Relaxed structures from a DFT study of the reaction Hf-N-H* + Si2Cl6 → Hf-N-Si(SiCl3)Cl2* + HCl (next cycle's ligand exchange; following N-H* + HfCl4 → N-HfCl3* + HCl and then N-HfCl3* + NH3 → N-HfCl2(NH2)* + HCl and then N-HfCl2(NH2)* + NH3 → N-HfCl(NH2)2* + HCl and then N-HfCl(NH2)2* + NH3 → N-Hf(NH2)3* + HCl; the grafted Hf is bonded to one N and two NH2 of the surface; SiCl3 = trichlorosilyl) on β-Si3N4(0001) with 6.0 NH2 and 6.0 NH per nm²

They can include metastable forms and reference structures, such as a clean host or a free molecule. Learned potentials proposed many of the starting structures, and made any amorphous part.

A slab (Cl6H50HfN72Si47), relaxed in r2SCAN+rVV10 with the first 60 atoms held:
176
Lattice="13.1581 0 0 -6.5791 11.3953 0 0 0 27.5" pbc="T T F"
H 10.907 0.976 6
H 6.859 1.361 6
H 1.971 1.461 6
H 4.328 4.775 6
H 0.28 5.159 6
H 8.55 5.26 6
H -2.251 8.573 6
H 6.859 8.958 6
H 1.971 9.058 6
H 4.546 1.866 6.36
H -0.657 2.727 6.36
H 9.268 3.005 6.359
H -2.033 5.664 6.36
H 5.922 6.525 6.36
H 2.69 6.803 6.359
H 4.546 9.463 6.36
H -0.657 10.323 6.36
H -3.89 10.602 6.359
N 8.772 0 7.197
Si 10.487 0.212 7.197
Si 7.731 1.378 7.197
Si 1.52 2.207 7.197
N -0.203 2.392 7.197
N 4.609 2.426 7.197
N 8.752 2.779 7.197
N 2.193 3.798 7.197
Si 3.908 4.011 7.197
Si 1.152 5.177 7.197
Si 8.099 6.006 7.197
N -1.97 6.225 7.197
N 6.376 6.19 7.197
N 2.173 6.577 7.197
N -4.386 7.597 7.197
Si -2.672 7.809 7.197
Si 7.731 8.975 7.197
Si 1.52 9.804 7.197
N -0.203 9.989 7.197
N 4.609 10.023 7.197
N -4.406 10.375 7.197
N 4.386 0 8.649
N 10.985 1.02 8.649
N 1.97 1.372 8.649
N 6.782 1.406 8.649
Si 5.059 1.591 8.649
Si -1.152 2.42 8.649
Si 9.251 3.586 8.649
N -2.193 3.798 8.649
N 4.406 4.818 8.649
N 0.203 5.205 8.649
N 8.549 5.171 8.649
Si -1.52 5.39 8.649
Si 5.427 6.218 8.649
Si 2.672 7.384 8.649
N 4.386 7.597 8.649
N -2.173 8.617 8.649
N 1.97 8.969 8.649
N 6.782 9.003 8.649
Si 5.059 9.188 8.649
Si -1.152 10.017 8.649
Si -3.908 11.183 8.649
Si 10.485 0.202 10.096
Si 7.737 1.387 10.107
Si 1.509 2.202 10.102
N -0.217 2.386 10.092
N 4.622 2.413 10.104
N 8.76 2.789 10.09
N 2.189 3.794 10.119
Si 3.908 3.996 10.098
Si 1.159 5.184 10.098
Si 8.084 6.01 10.098
N -1.955 6.223 10.099
N 6.358 6.189 10.095
N 2.179 6.588 10.094
N -4.383 7.597 10.118
Si -2.665 7.808 10.104
Si 7.737 8.982 10.095
Si 1.496 9.804 10.087
N -0.23 9.983 10.131
N 4.61 10.011 10.09
N -4.388 10.378 10.098
N 2.188 11.392 10.116
N 10.972 1.011 11.546
N 1.971 1.372 11.549
Si -1.168 2.407 11.546
Si 9.262 3.614 11.535
N 4.384 4.812 11.544
N 8.529 5.175 11.546
N 1.977 8.98 11.528
N 6.778 8.979 11.531
Si 5.066 9.178 11.54
N 6.808 1.405 11.573
Si 5.087 1.585 11.567
N -2.181 3.812 11.634
N 0.221 5.222 11.552
Si -1.494 5.398 11.56
Si 5.406 6.201 11.55
Si 2.661 7.393 11.556
N -2.197 8.616 11.576
Si -1.145 10 11.649
Si -3.893 11.19 11.557
N 4.404 0.002 11.662
N 4.377 7.592 11.658
N -0.169 2.395 12.926
N 4.599 2.484 12.936
N 8.787 2.758 12.919
N 6.397 6.183 12.941
Si 1.5 9.853 12.935
N 4.566 10.073 12.91
N -4.414 10.306 12.926
Si 10.462 0.24 13.013
Si 7.743 1.422 13.044
Si 1.527 2.199 13.007
Si 3.897 4.032 13.014
Si 1.137 5.135 13.019
Si 8.091 5.982 13.013
N -2.006 6.265 12.952
N 2.161 6.526 12.964
Si -2.742 7.798 12.986
Si 7.699 8.962 12.998
N 8.752 0.017 13.142
N 2.199 3.782 13.14
N 8.72 7.579 13.126
N -0.193 9.907 13.084
H 9.525 2.746 13.617
H -0.496 3.085 13.605
H 2.965 6.384 13.585
H 6.05 6.845 13.633
H -2.377 5.623 13.651
H 4.468 9.466 13.712
H -4.353 10.917 13.744
H 4.582 1.957 13.798
H 1.855 7.971 14.208
N 10.887 1.08 14.444
N 1.907 1.292 14.428
N 0.133 4.977 14.408
N 4.291 4.955 14.42
N 8.674 5.199 14.436
N 6.714 8.942 14.418
N 1.823 8.976 14.415
N -2.328 8.587 14.53
H 11.821 1.394 14.641
N 6.998 1.654 14.57
H 8.407 4.241 14.608
H 5.27 5.149 14.577
H -2.951 9.388 14.641
H 6.221 9.798 14.637
H 6.623 2.586 14.701
H -0.419 5.772 14.703
H 4.496 0.262 14.832
H 1.104 0.858 14.867
H 6.317 0.999 14.951
H 2.626 9.221 14.977
H 2.422 1.785 15.15
H 0.613 4.576 15.205
H 7.22 8.647 15.242
Hf -0.352 9.434 15.222
H 10.289 1.05 15.253
H 3.868 4.589 15.263
H 8.6 5.749 15.281
H -2.599 7.941 15.271
N -1.635 11.179 15.609
H 0.879 7 15.764
H 8.003 0.182 15.929
N 0.112 7.598 16.036
N 1.127 10.767 16.478
Cl 3.832 2.372 16.732
H 1.943 10.263 16.805
H -0.321 7.202 16.86
Si 4.397 0.278 17.127
H 0.665 11.143 17.306
Cl -4.849 9.106 17.44
Cl 0.755 0.802 17.66
Cl -1.498 9.324 17.698
Si -4.213 10.969 18.087
Cl 5.736 0.864 18.637
Cl -4.052 10.875 20.115

A slab (Cl6H50HfN72Si47), relaxed in r2SCAN+rVV10 with the first 60 atoms held:
176
Lattice="13.1581 0 0 -6.5791 11.3953 0 0 0 27.5" pbc="T T F"
H 10.907 0.976 6
H 6.859 1.361 6
H 1.971 1.461 6
H 4.328 4.775 6
H 0.28 5.159 6
H 8.55 5.26 6
H -2.251 8.573 6
H 6.859 8.958 6
H 1.971 9.058 6
H 4.546 1.866 6.36
H -0.657 2.727 6.36
H 9.268 3.005 6.359
H -2.033 5.664 6.36
H 5.922 6.525 6.36
H 2.69 6.803 6.359
H 4.546 9.463 6.36
H -0.657 10.323 6.36
H -3.89 10.602 6.359
N 8.772 0 7.197
Si 10.487 0.212 7.197
Si 7.731 1.378 7.197
Si 1.52 2.207 7.197
N -0.203 2.392 7.197
N 4.609 2.426 7.197
N 8.752 2.779 7.197
N 2.193 3.798 7.197
Si 3.908 4.011 7.197
Si 1.152 5.177 7.197
Si 8.099 6.006 7.197
N -1.97 6.225 7.197
N 6.376 6.19 7.197
N 2.173 6.577 7.197
N -4.386 7.597 7.197
Si -2.672 7.809 7.197
Si 7.731 8.975 7.197
Si 1.52 9.804 7.197
N -0.203 9.989 7.197
N 4.609 10.023 7.197
N -4.406 10.375 7.197
N 4.386 0 8.649
N 10.985 1.02 8.649
N 1.97 1.372 8.649
N 6.782 1.406 8.649
Si 5.059 1.591 8.649
Si -1.152 2.42 8.649
Si 9.251 3.586 8.649
N -2.193 3.798 8.649
N 4.406 4.818 8.649
N 0.203 5.205 8.649
N 8.549 5.171 8.649
Si -1.52 5.39 8.649
Si 5.427 6.218 8.649
Si 2.672 7.384 8.649
N 4.386 7.597 8.649
N -2.173 8.617 8.649
N 1.97 8.969 8.649
N 6.782 9.003 8.649
Si 5.059 9.188 8.649
Si -1.152 10.017 8.649
Si -3.908 11.183 8.649
N 8.771 0.003 10.117
Si 10.492 0.202 10.097
Si 7.736 1.39 10.094
Si 1.505 2.211 10.099
N -0.221 2.4 10.094
N 4.616 2.415 10.093
N 8.753 2.794 10.101
N 2.192 3.8 10.122
Si 3.911 4.001 10.103
Si 1.157 5.189 10.105
Si 8.086 6.004 10.104
N -1.962 6.213 10.098
N 6.361 6.188 10.096
N 2.186 6.587 10.098
N -4.383 7.593 10.122
Si -2.665 7.8 10.097
Si 7.741 8.982 10.101
Si 1.507 9.808 10.089
N -0.218 9.991 10.106
N 4.618 10.011 10.097
N -4.4 10.387 10.098
N 10.985 1.011 11.544
N 6.782 1.4 11.547
N -2.186 8.617 11.549
N 2.003 8.982 11.528
Si 5.085 9.175 11.548
N 4.383 -0.001 11.65
N 1.952 1.382 11.55
Si 5.06 1.583 11.551
Si -1.17 2.418 11.552
Si 9.23 3.601 11.571
N 4.414 4.797 11.559
N 0.216 5.223 11.56
N 8.522 5.173 11.563
Si -1.503 5.389 11.563
Si 5.422 6.198 11.56
Si 2.679 7.396 11.557
N 6.802 9.005 11.553
Si -1.149 10.007 11.593
Si -3.914 11.201 11.558
N 10.951 3.803 11.661
N 4.396 7.59 11.651
N -0.173 2.419 12.934
N 6.415 6.202 12.95
N -2.001 6.272 12.94
Si 1.522 9.824 12.947
N 4.601 10.062 12.927
N -4.411 10.33 12.944
Si 10.502 0.228 13.007
Si 7.729 1.321 12.982
Si 1.521 2.229 13.003
N 4.552 2.435 12.952
N 8.71 2.723 12.962
Si 3.898 4.028 13.028
Si 1.143 5.179 13.033
Si 8.109 6.003 13.03
N 2.155 6.566 12.961
Si -2.712 7.819 12.977
Si 7.716 8.968 13.027
N -0.165 9.963 12.977
N 2.192 3.812 13.142
N 8.753 7.597 13.143
N 2.222 11.388 13.109
H 4.005 1.814 13.556
H 9.475 2.674 13.637
H -0.515 3.083 13.629
H 2.908 6.499 13.648
H -2.373 5.642 13.65
H 6.049 6.838 13.655
H -3.823 10.527 13.75
H 4.585 9.475 13.75
H 5.893 1.759 14.295
N 10.901 1.116 14.429
N 6.71 1.152 14.42
N 2.096 1.442 14.417
N 4.32 4.916 14.444
N 8.695 5.211 14.442
N 0.17 5.07 14.45
N -2.192 8.584 14.483
N 6.746 8.929 14.459
H 11.87 1.335 14.606
H 8.374 4.275 14.636
H 5.304 5.083 14.601
N 1.75 9.171 14.559
H 1.705 0.551 14.685
H -0.379 5.869 14.733
H 1.587 8.173 14.658
H 6.323 9.815 14.706
H -1.708 7.847 15.001
H 2.601 9.418 15.049
H -2.991 8.835 15.071
Hf -0.55 10.109 15.058
H 7.196 1.54 15.224
H 2.153 2.056 15.22
H 10.451 0.816 15.282
H 3.9 4.541 15.288
H 0.648 4.679 15.252
H 8.699 5.778 15.28
H 7.285 8.628 15.266
H 4.497 0.731 15.433
N -2.216 11.162 15.726
N -0.316 8.454 16.35
H 8.153 0.007 16.785
H 0.532 8.254 16.866
N 0.595 11.153 16.881
Cl 13.068 0.035 16.966
H -1.09 8.211 16.964
Cl -3.99 9.27 17.11
H 6.661 0.595 17.173
Si -2.932 11.294 17.273
Cl 4.615 2.058 17.482
Cl 1.311 2.888 17.549
H 0.52 10.509 17.663
Si 1.572 0.864 17.903
Cl -1.898 10.656 18.976
Cl 1.318 0.581 19.906

A slab (Cl6H50HfN72Si47), relaxed in r2SCAN+rVV10 with the first 60 atoms held:
176
Lattice="13.1581 0 0 -6.5791 11.3953 0 0 0 27.5" pbc="T T F"
H 10.907 0.976 6
H 6.859 1.361 6
H 1.971 1.461 6
H 4.328 4.775 6
H 0.28 5.159 6
H 8.55 5.26 6
H -2.251 8.573 6
H 6.859 8.958 6
H 1.971 9.058 6
H 4.546 1.866 6.36
H -0.657 2.727 6.36
H 9.268 3.005 6.359
H -2.033 5.664 6.36
H 5.922 6.525 6.36
H 2.69 6.803 6.359
H 4.546 9.463 6.36
H -0.657 10.323 6.36
H -3.89 10.602 6.359
N 8.772 0 7.197
Si 10.487 0.212 7.197
Si 7.731 1.378 7.197
Si 1.52 2.207 7.197
N -0.203 2.392 7.197
N 4.609 2.426 7.197
N 8.752 2.779 7.197
N 2.193 3.798 7.197
Si 3.908 4.011 7.197
Si 1.152 5.177 7.197
Si 8.099 6.006 7.197
N -1.97 6.225 7.197
N 6.376 6.19 7.197
N 2.173 6.577 7.197
N -4.386 7.597 7.197
Si -2.672 7.809 7.197
Si 7.731 8.975 7.197
Si 1.52 9.804 7.197
N -0.203 9.989 7.197
N 4.609 10.023 7.197
N -4.406 10.375 7.197
N 4.386 0 8.649
N 10.985 1.02 8.649
N 1.97 1.372 8.649
N 6.782 1.406 8.649
Si 5.059 1.591 8.649
Si -1.152 2.42 8.649
Si 9.251 3.586 8.649
N -2.193 3.798 8.649
N 4.406 4.818 8.649
N 0.203 5.205 8.649
N 8.549 5.171 8.649
Si -1.52 5.39 8.649
Si 5.427 6.218 8.649
Si 2.672 7.384 8.649
N 4.386 7.597 8.649
N -2.173 8.617 8.649
N 1.97 8.969 8.649
N 6.782 9.003 8.649
Si 5.059 9.188 8.649
Si -1.152 10.017 8.649
Si -3.908 11.183 8.649
Si 10.486 0.204 10.098
Si 7.737 1.389 10.104
Si 1.507 2.206 10.1
N -0.218 2.388 10.095
N 4.619 2.412 10.098
N 8.762 2.789 10.092
N 2.189 3.796 10.12
Si 3.909 3.996 10.099
Si 1.159 5.186 10.103
Si 8.085 6.008 10.099
N -1.955 6.221 10.099
N 6.36 6.187 10.094
N 2.18 6.589 10.095
N -4.383 7.596 10.119
Si -2.665 7.805 10.101
Si 7.737 8.982 10.096
Si 1.5 9.807 10.086
N -0.227 9.985 10.124
N 4.608 10.012 10.09
N -4.394 10.383 10.102
N 2.189 11.394 10.118
N 10.974 1.011 11.55
N 1.965 1.379 11.549
Si 9.263 3.608 11.542
N 4.392 4.807 11.547
N 8.531 5.171 11.547
N 1.985 8.98 11.527
N 6.776 8.985 11.53
Si 5.064 9.178 11.539
N 6.799 1.405 11.563
Si 5.078 1.587 11.563
Si -1.161 2.405 11.556
N -2.179 3.807 11.642
N 0.223 5.229 11.563
Si -1.493 5.394 11.56
Si 5.41 6.197 11.551
Si 2.67 7.394 11.554
N -2.195 8.616 11.571
Si -1.154 10.006 11.623
Si -3.909 11.196 11.564
N 4.389 0.001 11.668
N 4.384 7.59 11.651
N -0.156 2.391 12.938
N 4.576 2.471 12.93
N 8.779 2.752 12.926
N 6.399 6.175 12.942
N -2.008 6.266 12.945
Si 1.52 9.851 12.934
N 4.553 10.067 12.91
N -4.452 10.31 12.926
Si 10.464 0.24 13.018
Si 7.726 1.419 13.038
Si 1.543 2.211 13.008
Si 3.899 4.03 13.018
Si 1.142 5.16 13.034
Si 8.091 5.976 13.015
N 2.168 6.545 12.965
Si -2.752 7.797 12.977
Si 7.678 8.946 13.003
N -0.18 9.936 13.041
N 8.751 0.02 13.145
N 2.195 3.802 13.148
N 8.715 7.577 13.117
H 9.521 2.726 13.621
H -0.505 3.043 13.64
H -2.389 5.625 13.64
H 2.963 6.417 13.599
H 6.049 6.832 13.638
H 4.361 1.869 13.717
H 4.508 9.47 13.725
H -4.144 10.701 13.807
H 1.783 7.988 14.296
N 10.89 1.089 14.446
N 2.08 1.392 14.438
N 4.307 4.935 14.43
N 0.168 5.055 14.449
N 8.685 5.205 14.439
N 6.674 8.887 14.411
N 6.93 1.65 14.538
N -2.303 8.511 14.543
N 1.777 9.002 14.455
H 8.427 4.248 14.627
H 5.285 5.125 14.592
H 11.846 1.309 14.672
H 6.618 2.607 14.657
H -0.411 5.834 14.724
H 6.244 9.77 14.656
H 1.473 0.687 14.841
H 6.157 1.063 14.857
H -2.492 11.246 14.905
H -3.091 9.016 14.969
H 2.577 9.249 15.022
Hf -0.427 9.623 15.122
H 2.276 2.076 15.161
H -2.172 7.707 15.158
H 7.211 8.596 15.222
H 10.313 0.981 15.266
H 3.87 4.586 15.275
H 0.638 4.659 15.253
H 8.625 5.766 15.279
N -1.781 11.164 15.633
H 7.785 0.388 15.972
H 0.639 7.344 16.373
N -0.126 8.004 16.359
N 0.927 10.944 16.493
Cl -4.315 9.957 16.61
H 1.744 10.464 16.853
Si 4.07 0.092 17.152
Cl 2.575 3.515 17.25
H -0.679 7.857 17.198
H 0.413 11.306 17.298
Cl 0.369 1.183 17.488
Cl 5.463 1.721 17.784
Si 2.356 1.55 17.931
Cl -1.849 10.164 18.625
Cl 2.483 1.599 19.965

A slab (Cl6H50HfN72Si47), relaxed in r2SCAN+rVV10 with the first 60 atoms held:
176
Lattice="13.1581 0 0 -6.5791 11.3953 0 0 0 27.5" pbc="T T F"
H 10.907 0.976 6
H 6.859 1.361 6
H 1.971 1.461 6
H 4.328 4.775 6
H 0.28 5.159 6
H 8.55 5.26 6
H -2.251 8.573 6
H 6.859 8.958 6
H 1.971 9.058 6
H 4.546 1.866 6.36
H -0.657 2.727 6.36
H 9.268 3.005 6.359
H -2.033 5.664 6.36
H 5.922 6.525 6.36
H 2.69 6.803 6.359
H 4.546 9.463 6.36
H -0.657 10.323 6.36
H -3.89 10.602 6.359
N 8.772 0 7.197
Si 10.487 0.212 7.197
Si 7.731 1.378 7.197
Si 1.52 2.207 7.197
N -0.203 2.392 7.197
N 4.609 2.426 7.197
N 8.752 2.779 7.197
N 2.193 3.798 7.197
Si 3.908 4.011 7.197
Si 1.152 5.177 7.197
Si 8.099 6.006 7.197
N -1.97 6.225 7.197
N 6.376 6.19 7.197
N 2.173 6.577 7.197
N -4.386 7.597 7.197
Si -2.672 7.809 7.197
Si 7.731 8.975 7.197
Si 1.52 9.804 7.197
N -0.203 9.989 7.197
N 4.609 10.023 7.197
N -4.406 10.375 7.197
N 4.386 0 8.649
N 10.985 1.02 8.649
N 1.97 1.372 8.649
N 6.782 1.406 8.649
Si 5.059 1.591 8.649
Si -1.152 2.42 8.649
Si 9.251 3.586 8.649
N -2.193 3.798 8.649
N 4.406 4.818 8.649
N 0.203 5.205 8.649
N 8.549 5.171 8.649
Si -1.52 5.39 8.649
Si 5.427 6.218 8.649
Si 2.672 7.384 8.649
N 4.386 7.597 8.649
N -2.173 8.617 8.649
N 1.97 8.969 8.649
N 6.782 9.003 8.649
Si 5.059 9.188 8.649
Si -1.152 10.017 8.649
Si -3.908 11.183 8.649
N 8.772 0.002 10.121
Si 10.49 0.206 10.101
Si 7.736 1.389 10.108
Si 1.51 2.205 10.104
N -0.217 2.387 10.102
N 4.613 2.412 10.1
N 8.767 2.788 10.091
N 2.189 3.797 10.118
Si 3.909 3.998 10.098
Si 1.16 5.188 10.102
Si 8.082 6.006 10.095
N -1.957 6.219 10.102
N 6.357 6.182 10.096
N 2.181 6.59 10.096
N 8.77 7.593 10.112
Si -2.671 7.804 10.093
Si 7.733 8.978 10.092
Si 1.502 9.807 10.092
N -0.222 9.982 10.116
N 4.612 10.013 10.092
N -4.404 10.381 10.095
Si 9.267 3.606 11.541
N 8.536 5.17 11.54
N -2.215 8.626 11.547
N 1.984 8.986 11.536
N 6.77 8.959 11.526
Si 5.063 9.175 11.541
N 10.988 1.008 11.558
N 1.973 1.38 11.56
N 6.797 1.407 11.566
Si 5.074 1.572 11.556
Si -1.153 2.408 11.57
N 4.387 4.807 11.55
N 0.226 5.229 11.561
Si -1.489 5.404 11.569
Si 5.407 6.195 11.553
Si 2.665 7.403 11.555
Si -1.148 10.003 11.619
Si -3.904 11.187 11.553
N -2.191 11.386 11.623
N -2.173 3.812 11.659
N 4.382 7.589 11.658
N 4.565 2.444 12.934
N 8.768 2.744 12.916
N 6.402 6.167 12.946
N 4.572 10.065 12.923
N -4.464 10.333 12.93
Si 10.453 0.231 13.015
Si 7.726 1.397 13.039
Si 1.555 2.222 13.014
N -0.149 2.412 12.967
Si 3.908 4.01 13.016
Si 1.152 5.172 13.026
Si 8.1 5.979 13.002
N -1.981 6.294 12.957
N 2.174 6.55 12.962
Si -2.735 7.812 12.962
Si 7.695 8.952 12.985
Si 1.48 9.837 12.955
N -0.204 9.934 13.033
N 8.749 0.005 13.145
N 2.203 3.811 13.133
N 8.726 7.576 13.113
H 9.507 2.721 13.614
H -0.481 3.127 13.616
H 2.962 6.445 13.604
H 6.062 6.836 13.635
H -2.288 5.66 13.691
H 4.377 9.437 13.693
H -4.636 11.011 13.688
H 4.885 1.976 13.779
H -2.965 9.644 14.174
N 10.866 1.096 14.44
N 1.943 1.295 14.44
N 4.34 4.885 14.442
N 8.696 5.19 14.417
H 1.76 8 14.386
N -2.417 8.801 14.395
N 6.726 8.916 14.42
N 6.833 1.532 14.491
N 0.183 5.08 14.454
N 1.764 9.014 14.482
H 11.812 1.378 14.636
H 8.431 4.235 14.6
H 5.314 5.098 14.593
H 6.193 9.75 14.625
H 2.909 1.278 14.749
H 6.591 2.457 14.816
H -0.216 5.959 14.787
H 2.541 9.306 15.057
H 1.342 1.483 15.231
H 0.709 4.667 15.215
H -2.908 8.375 15.177
H 7.23 8.613 15.243
Hf -0.455 9.628 15.192
H 7.052 0.9 15.264
H 10.281 1 15.255
H 3.886 4.575 15.289
H 8.715 5.746 15.259
N -0.505 7.718 16.048
N -1.913 10.895 16.015
H -2.913 10.746 16.057
H -1.35 7.208 16.275
N 0.767 10.709 16.534
H 4.883 0.284 16.617
H 1.776 10.697 16.603
H 0.17 7.497 16.771
Cl 4.42 9.918 16.862
Cl 6.704 6.292 17.032
Cl 2.856 6.973 17.019
H 0.413 11.152 17.373
Si 3.975 8.317 18.054
Si 5.972 7.283 18.66
Cl 7.325 8.675 19.261
Cl 2.974 8.96 19.695
Cl 5.625 5.95 20.154

A slab (Cl5H49HfN72Si47), relaxed in r2SCAN+rVV10 with the first 60 atoms held:
174
Lattice="13.1581 0 0 -6.5791 11.3953 0 0 0 27.5" pbc="T T F"
H 10.907 0.976 6
H 6.859 1.361 6
H 1.971 1.461 6
H 4.328 4.775 6
H 0.28 5.159 6
H 8.55 5.26 6
H -2.251 8.573 6
H 6.859 8.958 6
H 1.971 9.058 6
H 4.546 1.866 6.36
H -0.657 2.727 6.36
H 9.268 3.005 6.359
H -2.033 5.664 6.36
H 5.922 6.525 6.36
H 2.69 6.803 6.359
H 4.546 9.463 6.36
H -0.657 10.323 6.36
H -3.89 10.602 6.359
N 8.772 0 7.197
Si 10.487 0.212 7.197
Si 7.731 1.378 7.197
Si 1.52 2.207 7.197
N -0.203 2.392 7.197
N 4.609 2.426 7.197
N 8.752 2.779 7.197
N 2.193 3.798 7.197
Si 3.908 4.011 7.197
Si 1.152 5.177 7.197
Si 8.099 6.006 7.197
N -1.97 6.225 7.197
N 6.376 6.19 7.197
N 2.173 6.577 7.197
N -4.386 7.597 7.197
Si -2.672 7.809 7.197
Si 7.731 8.975 7.197
Si 1.52 9.804 7.197
N -0.203 9.989 7.197
N 4.609 10.023 7.197
N -4.406 10.375 7.197
N 4.386 0 8.649
N 10.985 1.02 8.649
N 1.97 1.372 8.649
N 6.782 1.406 8.649
Si 5.059 1.591 8.649
Si -1.152 2.42 8.649
Si 9.251 3.586 8.649
N -2.193 3.798 8.649
N 4.406 4.818 8.649
N 0.203 5.205 8.649
N 8.549 5.171 8.649
Si -1.52 5.39 8.649
Si 5.427 6.218 8.649
Si 2.672 7.384 8.649
N 4.386 7.597 8.649
N -2.173 8.617 8.649
N 1.97 8.969 8.649
N 6.782 9.003 8.649
Si 5.059 9.188 8.649
Si -1.152 10.017 8.649
Si -3.908 11.183 8.649
N 8.773 0.002 10.116
Si 10.493 0.199 10.099
Si 7.737 1.388 10.095
Si 1.505 2.211 10.101
N -0.22 2.399 10.093
N 4.614 2.414 10.092
N 8.752 2.794 10.099
N 2.192 3.8 10.128
Si 3.913 4.001 10.102
Si 1.158 5.19 10.104
Si 8.086 6.005 10.103
N -1.962 6.213 10.096
N 6.361 6.19 10.095
N 2.187 6.586 10.097
N -4.383 7.595 10.127
Si -2.664 7.802 10.099
Si 7.739 8.984 10.103
Si 1.504 9.808 10.09
N -0.221 9.993 10.103
N 4.623 10.01 10.1
N -4.402 10.389 10.099
N 10.993 1.003 11.546
N 6.783 1.404 11.546
Si 5.063 1.58 11.547
Si -1.173 2.414 11.548
N 1.991 8.98 11.527
N 4.376 0.002 11.64
N 1.948 1.383 11.56
Si 9.227 3.598 11.568
N 4.419 4.794 11.557
N 0.215 5.224 11.561
N 8.525 5.175 11.562
Si -1.505 5.38 11.553
Si 5.421 6.201 11.56
Si 2.678 7.401 11.555
N -2.178 8.613 11.554
N 6.807 9.012 11.563
Si 5.087 9.179 11.558
Si -1.146 10.015 11.595
Si -3.915 11.203 11.556
N 10.948 3.798 11.651
N 4.397 7.593 11.653
N -0.173 2.442 12.928
N 4.556 2.434 12.943
N -2.017 6.246 12.937
N 6.421 6.211 12.945
N 4.602 10.06 12.942
N -4.406 10.334 12.95
Si 10.496 0.228 13.012
Si 7.728 1.317 12.985
Si 1.515 2.236 13.007
N 8.715 2.717 12.956
Si 3.905 4.024 13.025
Si 1.149 5.179 13.028
Si 8.112 6.008 13.027
N 2.165 6.555 12.951
Si -2.695 7.809 12.979
Si 7.723 8.971 13.037
Si 1.499 9.82 12.951
N -0.177 10.008 12.974
N 2.218 11.381 13.114
N 2.198 3.812 13.161
N -4.39 7.603 13.168
H 4.055 1.81 13.574
H 9.487 2.646 13.622
H -0.505 3.123 13.611
H -2.466 5.615 13.604
H 6.051 6.85 13.646
H 2.901 6.528 13.657
H 4.427 9.446 13.729
H -3.791 10.511 13.741
N 6.737 1.162 14.441
N 10.891 1.154 14.41
H 5.93 1.784 14.407
N 4.346 4.902 14.43
N 0.16 5.078 14.438
N 8.7 5.195 14.428
N 2.023 1.434 14.455
H 11.861 1.403 14.537
N -2.097 8.537 14.485
N 6.764 8.903 14.465
N 1.734 9.127 14.525
H 8.408 4.242 14.582
H 5.318 5.096 14.612
H -0.549 5.784 14.563
H 1.579 8.129 14.623
H 1.604 0.535 14.655
H 6.183 9.68 14.741
H -1.592 7.791 14.957
H 2.563 9.379 15.049
H -2.86 8.78 15.11
Hf -0.541 10.244 15.094
H 3.866 0.655 15.317
H 10.506 0.794 15.274
H 7.279 1.435 15.257
H 1.944 2.032 15.269
H 3.852 4.663 15.277
H 0.66 4.926 15.305
H 8.684 5.729 15.286
H 7.19 8.476 15.275
N -2.204 11.261 15.698
H -2.665 10.989 16.56
H 1.792 11.142 16.629
Cl 3.361 7.025 16.689
N -0.522 8.844 16.667
H -0.945 7.942 16.84
N 0.822 10.903 16.816
Cl 4.152 10.152 16.896
H 7.012 0.28 17.35
Si 0.634 9.297 17.83
Si 2.903 8.679 17.861
Cl 0.584 7.209 18.837
Cl 0.119 10.288 19.597
Cl 3.798 8.455 19.675
